Relaxed surfaces of SrTeNa2I2 (P4/nmm)

Miller indices refer to the conventional cell with roughly a = 4.6 Å, c = 38.8 Å. A slab's termination, or an adsorbate's site, needn't be the most stable one. Unless it was free, the lattice is the bulk crystal's, which may come from another functional.

A (001) slab (8 I, 8 Na, 4 Sr and 4 Te atoms), relaxed in r2SCAN+rVV10 with the first 16 atoms held:
24
Lattice="4.6356 0 0 0 4.6356 0 0 0 51.0624" pbc="T T F"
I 3.477 3.477 14.047
Na 1.159 1.159 14.055
I 1.159 1.159 17.223
Na 3.477 3.477 17.215
Na 1.159 1.159 20.399
I 3.477 3.477 20.377
Na 3.477 3.477 23.52
I 1.159 1.159 23.57
I 3.477 3.477 26.67
Na 1.159 1.159 26.798
Te 1.159 1.159 29.964
Sr 3.477 3.477 30.033
Sr 1.159 1.159 33.323
Te 3.477 3.477 33.357
Te 1.159 1.159 36.675
Sr 3.477 3.477 36.709
I 3.477 3.477 7.643
Na 1.159 1.159 7.799
Na 3.477 3.477 10.839
I 1.159 1.159 10.902
Sr 1.159 1.159 40.02
Te 3.477 3.477 40.046
Na 3.477 3.477 43.133
I 1.159 1.159 43.418

A (001) slab (8 I, 8 Na, 4 Sr and 4 Te atoms), relaxed in r2SCAN+rVV10:
24
Lattice="4.6356 0 0 0 4.6356 0 0 0 51.0024" pbc="T T F"
I 1.159 1.159 7.636
Na 3.477 3.477 7.785
Na 1.159 1.159 10.836
I 3.477 3.477 10.887
I 1.159 1.159 14.048
Na 3.477 3.477 14.025
I 3.477 3.477 17.167
Na 1.159 1.159 17.286
Te 1.159 1.159 20.455
Sr 3.477 3.477 20.526
Sr 1.159 1.159 23.81
Te 3.477 3.477 23.845
Te 1.159 1.159 27.157
Sr 3.477 3.477 27.192
Sr 1.159 1.159 30.476
Te 3.477 3.477 30.547
Na 3.477 3.477 33.716
I 1.159 1.159 33.835
Na 1.159 1.159 36.977
I 3.477 3.477 36.954
I 1.159 1.159 40.116
Na 3.477 3.477 40.166
Na 1.159 1.159 43.218
I 3.477 3.477 43.367

A (110) slab (32 I, 32 Na, 16 Sr and 16 Te atoms), relaxed in r2SCAN+rVV10:
96
Lattice="6.5557 0 0 0 38.7619 0 0 0 25.2336" pbc="T T F"
Te 3.278 1.644 7.54
Te 0 37.117 7.54
Te 0 5.003 7.575
Te 3.278 33.759 7.575
Sr 0 1.682 7.702
I 3.278 8.294 7.674
I 0 30.468 7.674
Sr 3.278 37.08 7.702
Sr 3.278 4.924 7.751
Na 0 8.14 7.838
I 0 11.414 7.754
I 3.278 14.621 7.76
I 0 17.786 7.759
I 3.278 20.976 7.759
I 0 24.141 7.76
I 3.278 27.348 7.754
Na 3.278 30.622 7.838
Sr 0 33.838 7.751
Na 3.278 11.463 7.935
Na 0 14.596 7.932
Na 3.278 17.798 7.94
Na 0 20.964 7.94
Na 3.278 24.166 7.932
Na 0 27.299 7.935
Sr 3.278 1.677 10.913
Sr 0 4.953 10.914
Na 3.278 8.179 10.933
Na 0 11.46 10.947
Na 3.278 27.302 10.947
Na 0 30.583 10.933
Sr 3.278 33.809 10.914
Sr 0 37.085 10.913
Te 0 1.647 10.976
Te 3.278 5.019 10.992
I 0 8.3 11.023
Na 3.278 14.599 10.958
Na 0 17.796 10.956
Na 3.278 20.966 10.956
Na 0 24.163 10.958
I 3.278 30.461 11.023
Te 0 33.743 10.992
Te 3.278 37.114 10.976
I 3.278 11.404 11.056
I 0 14.615 11.059
I 3.278 17.787 11.06
I 0 20.975 11.06
I 3.278 24.147 11.059
I 0 27.358 11.056
Te 0 5.019 14.242
I 3.278 8.3 14.211
I 0 11.404 14.178
I 3.278 14.615 14.175
I 0 17.787 14.173
I 3.278 20.975 14.173
I 0 24.147 14.175
I 3.278 27.358 14.178
I 0 30.461 14.211
Te 3.278 33.743 14.242
Te 3.278 1.647 14.257
Sr 0 1.677 14.321
Sr 3.278 4.953 14.319
Na 0 8.179 14.301
Na 3.278 11.46 14.287
Na 0 14.599 14.276
Na 3.278 17.796 14.278
Na 0 20.966 14.278
Na 3.278 24.163 14.276
Na 0 27.302 14.287
Na 3.278 30.583 14.301
Sr 0 33.809 14.319
Te 0 37.114 14.257
Sr 3.278 37.085 14.321
Na 0 11.463 17.298
Na 3.278 14.596 17.302
Na 0 17.798 17.294
Na 3.278 20.964 17.294
Na 0 24.166 17.302
Na 3.278 27.299 17.298
Na 3.278 8.14 17.395
Na 0 30.622 17.395
Sr 3.278 1.682 17.532
Sr 0 4.924 17.482
I 3.278 11.414 17.48
I 0 14.621 17.473
I 3.278 17.786 17.475
I 0 20.976 17.475
I 3.278 24.141 17.473
I 0 27.348 17.48
Sr 3.278 33.838 17.482
Sr 0 37.08 17.532
I 0 8.294 17.559
I 3.278 30.468 17.559
Te 0 1.644 17.694
Te 3.278 5.003 17.658
Te 0 33.759 17.658
Te 3.278 37.117 17.694

A (111) slab (32 I, 32 Na, 16 Sr and 16 Te atoms), relaxed in r2SCAN+rVV10:
96
Lattice="6.5557 0 0 3.2779 38.9002 0 0 0 28.1986" pbc="T T F"
I 3.278 20.892 7.708
Na 6.556 21.032 7.93
I 6.556 24.071 8.027
Na 3.278 23.985 8.178
I 3.278 27.169 8.283
Na 6.556 27.15 8.473
I 6.556 30.273 8.457
Na 3.278 30.398 8.64
Te 3.278 33.538 8.646
Sr 6.556 33.608 8.827
Te 6.556 36.884 8.9
Sr 3.278 36.829 9.058
Te 6.556 1.25 9.183
Sr 3.278 1.275 9.347
Te 3.278 4.589 9.507
Sr 6.556 4.494 9.675
I 6.556 7.846 9.886
Na 3.278 7.682 10.04
I 3.278 10.932 10.239
Na 6.556 10.954 10.427
I 6.556 14.095 10.53
Na 3.278 14.063 10.687
I 3.278 17.209 10.772
Na 3.278 20.402 10.823
Na 6.556 17.193 11.005
I 6.556 20.384 10.959
Na 6.556 23.663 11.201
I 3.278 23.624 11.291
Na 3.278 26.789 11.45
I 6.556 26.854 11.575
Na 6.556 30.077 11.724
I 3.278 29.94 11.797
Te 6.556 33.218 12.047
Sr 3.278 33.289 11.976
Te 3.278 36.575 12.324
Sr 6.556 36.552 12.259
Sr 6.556 0.99 12.547
Te 3.278 0.955 12.607
Sr 3.278 4.25 12.831
Te 6.556 4.31 12.913
Na 6.556 7.459 13.133
I 3.278 7.576 13.226
Na 3.278 10.726 13.426
I 6.556 10.659 13.53
Na 6.556 13.849 13.72
I 3.278 13.867 13.82
Na 3.278 17.043 13.956
I 6.556 17.026 14.109
I 3.278 20.217 14.089
Na 6.556 20.2 14.242
I 6.556 23.376 14.378
Na 3.278 23.394 14.479
I 3.278 26.584 14.669
Na 6.556 26.517 14.773
I 6.556 29.667 14.973
Na 3.278 29.784 15.066
Te 3.278 32.933 15.286
Sr 6.556 32.993 15.368
Te 6.556 36.288 15.591
Sr 3.278 36.253 15.652
Sr 3.278 0.691 15.94
Te 6.556 0.668 15.875
Te 3.278 4.025 16.151
Sr 6.556 3.954 16.223
I 6.556 7.303 16.402
Na 3.278 7.166 16.475
I 3.278 10.389 16.624
Na 6.556 10.454 16.749
I 6.556 13.619 16.908
Na 3.278 13.58 16.997
I 3.278 16.859 17.24
Na 3.278 20.05 17.194
Na 6.556 16.841 17.375
I 6.556 20.034 17.427
Na 6.556 23.18 17.512
I 3.278 23.148 17.669
Na 3.278 26.288 17.771
I 6.556 26.311 17.96
Na 6.556 29.561 18.159
I 3.278 29.397 18.312
Sr 3.278 32.749 18.524
Te 6.556 32.654 18.691
Sr 6.556 35.967 18.852
Te 3.278 35.993 19.016
Sr 6.556 0.414 19.141
Te 3.278 0.359 19.298
Sr 3.278 3.635 19.372
Te 6.556 3.705 19.553
Na 6.556 6.845 19.559
I 3.278 6.97 19.741
Na 3.278 10.093 19.725
I 6.556 10.074 19.916
Na 6.556 13.258 20.021
I 3.278 13.172 20.172
Na 3.278 16.211 20.269
I 6.556 16.351 20.49

A (112) slab (32 I, 32 Na, 16 Sr and 16 Te atoms), relaxed in r2SCAN+rVV10:
96
Lattice="6.5557 0 0 0 39.3123 0 0 0 27.8795" pbc="T T F"
I 3.278 10.614 7.739
I 0 29.833 7.655
Na 3.278 30.115 7.886
Na 0 10.734 7.981
Te 3.278 33.121 8.144
I 0 13.758 8.345
Sr 0 33.097 8.313
Na 3.278 13.634 8.492
Te 0 36.369 8.664
Sr 3.278 36.331 8.82
I 3.278 16.785 8.886
Na 0 16.797 9.079
Te 3.278 0.295 9.216
Sr 0 0.291 9.38
I 0 19.904 9.447
Na 3.278 19.842 9.625
Te 0 3.568 9.81
Sr 3.278 3.473 9.967
I 3.278 22.965 10.004
Na 0 22.968 10.176
I 3.278 6.763 10.428
I 0 26.07 10.536
Na 0 6.568 10.608
Na 3.278 9.911 10.814
Na 3.278 25.985 10.754
Na 0 29.294 10.828
I 0 9.81 10.933
I 3.278 29.146 10.902
Sr 3.278 32.519 11.433
Na 0 13.043 11.466
Te 0 32.427 11.492
I 3.278 13.031 11.565
Na 3.278 16.188 12.026
Sr 0 35.749 11.976
Te 3.278 35.772 12.048
I 0 16.174 12.132
Sr 3.278 39.063 12.546
Na 0 19.318 12.594
Te 0 39.021 12.602
I 3.278 19.306 12.694
Sr 0 2.978 13.098
Te 3.278 3.039 13.187
Na 3.278 22.456 13.164
I 0 22.434 13.266
Na 3.278 6.164 13.622
Na 0 25.555 13.689
I 0 6.263 13.77
I 3.278 25.585 13.836
I 3.278 9.354 14.043
I 0 28.676 14.11
Na 0 9.384 14.19
Na 3.278 28.776 14.258
I 0 12.506 14.613
Na 3.278 12.483 14.715
Te 3.278 31.9 14.692
Sr 0 31.962 14.782
I 3.278 15.634 15.185
Na 0 15.622 15.286
Te 0 35.231 15.278
Sr 3.278 35.189 15.333
I 0 18.766 15.748
Te 3.278 38.48 15.831
Na 3.278 18.751 15.854
Sr 0 38.503 15.904
I 3.278 21.909 16.315
Sr 3.278 2.421 16.446
Te 0 2.512 16.388
Na 0 21.896 16.413
I 0 25.129 16.946
I 3.278 5.794 16.977
Na 0 5.645 17.052
Na 3.278 8.954 17.126
Na 3.278 25.028 17.065
I 0 8.869 17.343
Na 0 28.371 17.272
I 3.278 28.176 17.451
Na 0 11.972 17.704
I 3.278 11.975 17.875
Sr 3.278 31.467 17.913
Te 0 31.371 18.069
Na 3.278 15.097 18.255
I 0 15.036 18.432
Sr 0 34.648 18.5
Te 3.278 34.645 18.663
Na 0 18.143 18.8
I 3.278 18.154 18.994
Sr 3.278 37.92 19.059
Te 0 37.883 19.216
Na 3.278 21.305 19.388
I 0 21.181 19.534
Sr 0 1.843 19.567
Te 3.278 1.819 19.736
Na 0 24.205 19.898
Na 3.278 4.825 19.993
I 3.278 24.325 20.141
I 0 5.107 20.225

A (001) slab (16 I, 16 Na, 8 Sr and 8 Te atoms), relaxed in r2SCAN+rVV10 with the first 24 atoms held:
48
Lattice="4.6356 0 0 0 4.6356 0 0 0 89.8242" pbc="T T F"
I 3.477 3.477 26.67
Na 1.159 1.159 26.798
Te 1.159 1.159 29.964
Sr 3.477 3.477 30.033
Sr 1.159 1.159 33.323
Te 3.477 3.477 33.357
Te 1.159 1.159 36.675
Sr 3.477 3.477 36.709
Sr 1.159 1.159 39.999
Te 3.477 3.477 40.069
Na 3.477 3.477 43.234
I 1.159 1.159 43.362
Na 1.159 1.159 46.512
I 3.477 3.477 46.462
Na 3.477 3.477 49.633
I 1.159 1.159 49.655
Na 1.159 1.159 52.817
I 3.477 3.477 52.809
I 1.159 1.159 55.985
Na 3.477 3.477 55.977
I 3.477 3.477 59.139
Na 1.159 1.159 59.161
I 1.159 1.159 62.332
Na 3.477 3.477 62.282
I 3.477 3.477 7.638
Na 1.159 1.159 7.796
Na 3.477 3.477 10.828
I 1.159 1.159 10.899
I 3.477 3.477 14.031
Na 1.159 1.159 14.06
I 1.159 1.159 17.218
Na 3.477 3.477 17.2
Na 1.159 1.159 20.392
I 3.477 3.477 20.369
Na 3.477 3.477 23.516
I 1.159 1.159 23.567
I 3.477 3.477 65.432
Na 1.159 1.159 65.562
Te 1.159 1.159 68.726
Sr 3.477 3.477 68.791
Sr 1.159 1.159 72.083
Te 3.477 3.477 72.108
Te 1.159 1.159 75.436
Sr 3.477 3.477 75.449
Sr 1.159 1.159 78.776
Te 3.477 3.477 78.792
Na 3.477 3.477 81.881
I 1.159 1.159 82.171

A (001) slab (16 I, 16 Na, 8 Sr and 8 Te atoms), relaxed in r2SCAN+rVV10 with the first 24 atoms held:
48
Lattice="4.6356 0 0 0 4.6356 0 0 0 89.7695" pbc="T T F"
Sr 1.159 1.159 26.976
Te 3.477 3.477 27.01
Te 1.159 1.159 30.328
Sr 3.477 3.477 30.362
Sr 1.159 1.159 33.652
Te 3.477 3.477 33.722
Na 3.477 3.477 36.887
I 1.159 1.159 37.015
I 3.477 3.477 40.115
Na 1.159 1.159 40.165
I 1.159 1.159 43.308
Na 3.477 3.477 43.286
Na 1.159 1.159 46.47
I 3.477 3.477 46.462
I 1.159 1.159 49.638
Na 3.477 3.477 49.63
Na 1.159 1.159 52.814
I 3.477 3.477 52.792
Na 3.477 3.477 55.935
I 1.159 1.159 55.985
I 3.477 3.477 59.085
Na 1.159 1.159 59.213
Te 1.159 1.159 62.378
Sr 3.477 3.477 62.448
I 3.477 3.477 7.632
Na 1.159 1.159 7.793
Na 3.477 3.477 10.823
I 1.159 1.159 10.897
I 3.477 3.477 14.024
Na 1.159 1.159 14.062
I 1.159 1.159 17.23
Na 3.477 3.477 17.174
I 3.477 3.477 20.329
Na 1.159 1.159 20.459
Te 1.159 1.159 23.625
Sr 3.477 3.477 23.691
Sr 1.159 1.159 65.735
Te 3.477 3.477 65.767
Te 1.159 1.159 69.083
Sr 3.477 3.477 69.113
Sr 1.159 1.159 72.404
Te 3.477 3.477 72.465
Na 3.477 3.477 75.624
I 1.159 1.159 75.773
I 3.477 3.477 78.843
Na 1.159 1.159 78.961
Na 3.477 3.477 81.951
I 1.159 1.159 82.134
